Relaxed structures: InAs/Al0.6875Ga0.3125As0.5625Sb0.4375 on InP(001)

Each layer is strained to the substrate's lattice, and an alloy is one quasirandom cell.

A superlattice of the two layers (Al18As39Ga6In24Sb9), relaxed in r2SCAN:
96
Lattice="8.3226 0 0 0 8.3226 0 0 0 36.4891" pbc="T T T"
In 8.301 0.009 0.733
In 4.163 4.073 0.745
In 0.003 4.152 0.697
In 4.189 0.082 0.781
As 2.071 0.017 2.314
As 2.07 4.142 2.31
As 6.257 4.142 2.311
As 6.258 0.019 2.36
In 2.064 2.08 3.924
In 6.263 2.093 3.939
In 2.085 6.241 3.887
In 6.241 6.23 3.9
As 0.006 2.085 5.529
As 4.16 2.085 5.496
As 0.005 6.239 5.484
As 4.16 6.239 5.486
In 0.003 4.173 7.094
In 4.161 4.164 7.084
In 0.002 8.312 7.089
In 4.162 8.321 7.079
As 2.084 4.165 8.673
As 6.241 4.165 8.673
As 2.084 8.32 8.671
As 6.241 8.32 8.672
In 2.082 2.083 10.256
In 6.242 2.081 10.26
In 2.083 6.241 10.26
In 6.241 6.243 10.264
As 0.004 2.085 11.846
As 4.159 2.085 11.846
As 0.004 6.239 11.847
As 4.158 6.239 11.845
In 0.014 0 13.428
In 0 4.162 13.442
In 4.161 4.164 13.439
In 4.15 8.321 13.424
As 2.082 4.166 15.031
As 6.239 4.166 15.027
As 2.084 8.319 15.033
As 6.241 8.318 14.983
In 2.095 2.083 16.614
In 6.225 2.057 16.576
In 2.084 6.24 16.629
In 6.238 6.266 16.593
As 4.18 2.065 18.216
As 8.301 2.064 18.171
As 4.18 6.259 18.219
As 8.304 6.259 18.217
Al 8.237 4.14 19.502
Al 4.263 4.163 19.532
Al 4.168 0 19.595
Al 8.31 0.023 19.567
As 2.069 0.028 20.954
As 6.248 0.017 20.958
Sb 2.076 4.143 21.015
As 6.259 4.136 20.975
Ga 6.306 6.249 22.315
Al 6.237 2.063 22.391
Al 1.979 6.375 22.412
Al 2.089 1.955 22.503
As 8.289 2.035 23.793
As 8.276 6.285 23.801
As 4.199 2.029 23.856
Sb 4.186 6.265 23.865
Al 8.31 4.152 25.101
Ga 8.227 0.007 25.243
Ga 4.165 4.049 25.291
Ga 4.28 0.081 25.39
Sb 2.038 0.014 26.795
As 6.31 0.017 26.793
Sb 2.013 4.144 26.785
Sb 6.3 4.145 26.792
Ga 6.352 1.975 28.281
Al 6.348 6.362 28.269
Al 1.946 2.08 28.409
Al 1.963 6.241 28.387
Sb 4.201 2.046 29.813
As 8.269 2.047 29.828
Sb 4.196 6.285 29.812
As 8.274 6.28 29.828
Al 8.206 4.149 31.156
Al 8.305 0.018 31.27
Al 4.31 4.168 31.352
Al 4.165 0.001 31.469
As 2.016 0.03 32.737
Sb 2.036 4.145 32.696
As 6.297 0.018 32.751
As 6.321 4.142 32.756
Ga 6.362 6.249 34.105
Al 2.059 1.995 34.247
Al 6.277 2.071 34.183
Al 1.944 6.343 34.153
As 4.182 2.06 35.544
As 8.312 2.065 35.596
Sb 4.174 6.256 35.551
As 8.307 6.259 35.609
